Relaxed surfaces of CaNdAlO4 (I4mm)

Miller indices refer to the conventional cell with roughly a = 3.7 Å, c = 12.1 Å. A slab's termination, or an adsorbate's site, needn't be the most stable one. Unless it was free, the lattice is the bulk crystal's, which may come from another functional.

A (100) slab (4 Al, 4 Ca, 4 Nd and 16 O atoms), relaxed in r2SCAN:
28
Lattice="3.6744 0 0 0 12.1711 0 0 0 21.0316" pbc="T T F"
O 0 1.658 7.547
O 0 7.959 7.628
Al 1.837 1.389 7.767
O 1.837 11.765 7.934
O 1.837 3.976 7.989
Ca 1.837 6.148 7.977
Nd 1.837 9.532 7.96
Nd 0 3.488 9.29
O 1.837 1.706 9.533
O 0 5.895 9.529
O 1.837 7.868 9.646
O 0 9.813 9.587
Ca 0 12.135 9.586
Al 0 7.785 9.664
Al 1.837 1.7 11.367
O 0 1.782 11.385
O 1.837 3.727 11.445
Ca 1.837 6.049 11.445
O 0 7.792 11.498
O 1.837 11.98 11.502
Nd 1.837 9.573 11.742
O 0 10.061 13.043
Ca 0 0.062 13.055
Nd 0 3.447 13.072
O 0 5.679 13.098
Al 0 7.475 13.264
O 1.837 1.873 13.404
O 1.837 7.743 13.484

A (100) slab with H added as an adsorbate (8 Al, 8 Ca, 1 H, 8 Nd and 32 O atoms, net moment 1 μB), relaxed in r2SCAN with the first 28 atoms held:
57
Lattice="7.3488 0 0 0 12.1711 0 0 0 21.0316" pbc="T T F"
O 0 1.658 6.297
O 3.674 1.658 6.297
O 0 7.959 6.378
O 3.674 7.959 6.378
Al 1.837 1.389 6.517
Al 5.512 1.389 6.517
O 1.837 3.976 6.739
O 5.512 3.976 6.739
Ca 1.837 6.148 6.727
Ca 5.512 6.148 6.727
Nd 1.837 9.532 6.71
Nd 5.512 9.532 6.71
O 1.837 11.765 6.684
O 5.512 11.765 6.684
Nd 0 3.488 8.04
Nd 3.674 3.488 8.04
O 1.837 1.706 8.283
O 5.512 1.706 8.283
O 0 5.895 8.279
O 3.674 5.895 8.279
O 0 9.813 8.337
O 3.674 9.813 8.337
Ca 0 12.135 8.336
Ca 3.674 12.135 8.336
Al 0 7.785 8.414
Al 3.674 7.785 8.414
O 1.837 7.868 8.396
O 5.512 7.868 8.396
Al 1.844 1.701 10.115
O 3.674 1.708 10.137
Al 5.505 1.702 10.115
O 0 1.802 10.122
Ca 1.869 5.982 10.147
Ca 5.481 5.982 10.146
O 1.885 3.707 10.199
O 5.465 3.706 10.199
O 3.675 7.839 10.244
O 1.784 11.923 10.23
O 5.564 11.924 10.23
O 7.348 7.907 10.26
Nd 1.87 9.56 10.436
Nd 5.477 9.561 10.435
O 7.348 5.631 11.644
Ca 3.675 0.068 11.818
Ca 0.002 0.22 11.82
O 3.678 5.696 11.765
O 3.673 10.032 11.777
Nd 0.001 3.427 11.886
Nd 3.675 3.434 11.874
Al -0.001 7.345 11.957
Al 3.675 7.466 12.005
O 7.347 10.16 12.026
O 1.832 1.799 12.079
O 5.518 1.8 12.079
O 1.799 7.748 12.219
O 5.551 7.755 12.221
H 7.325 9.778 12.907

A (100) slab with H added as an adsorbate (8 Al, 8 Ca, 1 H, 8 Nd and 32 O atoms, net moment 0.6 μB), relaxed in r2SCAN with the first 28 atoms held:
57
Lattice="7.3488 0 0 0 12.1711 0 0 0 21.0316" pbc="T T F"
O 0 1.658 6.297
O 3.674 1.658 6.297
O 0 7.959 6.378
O 3.674 7.959 6.378
Al 1.837 1.389 6.517
Al 5.512 1.389 6.517
O 1.837 3.976 6.739
O 5.512 3.976 6.739
Ca 1.837 6.148 6.727
Ca 5.512 6.148 6.727
Nd 1.837 9.532 6.71
Nd 5.512 9.532 6.71
O 1.837 11.765 6.684
O 5.512 11.765 6.684
Nd 0 3.488 8.04
Nd 3.674 3.488 8.04
O 1.837 1.706 8.283
O 5.512 1.706 8.283
O 0 5.895 8.279
O 3.674 5.895 8.279
O 0 9.813 8.337
O 3.674 9.813 8.337
Ca 0 12.135 8.336
Ca 3.674 12.135 8.336
Al 0 7.785 8.414
Al 3.674 7.785 8.414
O 1.837 7.868 8.396
O 5.512 7.868 8.396
Al 1.851 1.71 10.127
Al 5.498 1.701 10.139
O 7.347 1.744 10.139
O 3.677 1.781 10.144
Ca 1.864 5.99 10.128
O 1.849 3.721 10.206
O 5.498 3.744 10.231
Ca 5.476 6.009 10.159
O 3.62 7.808 10.232
O 1.9 11.936 10.22
O 0.058 7.831 10.259
O 5.456 11.922 10.256
Nd 1.826 9.604 10.358
Nd 5.56 9.585 10.458
O 0.064 5.673 11.745
Ca 3.669 0.041 11.818
Ca 0.008 0.108 11.838
O 0.049 10.108 11.755
Nd -0.001 3.424 11.891
Nd 3.668 3.5 11.878
O 3.591 5.827 11.853
O 3.628 9.724 11.926
Al 7.272 7.4 11.988
Al 3.772 7.657 12.001
O 1.851 1.806 12.085
O 5.497 1.809 12.085
O 5.562 7.758 12.213
O 1.665 7.885 12.543
H 1.638 8.756 12.966
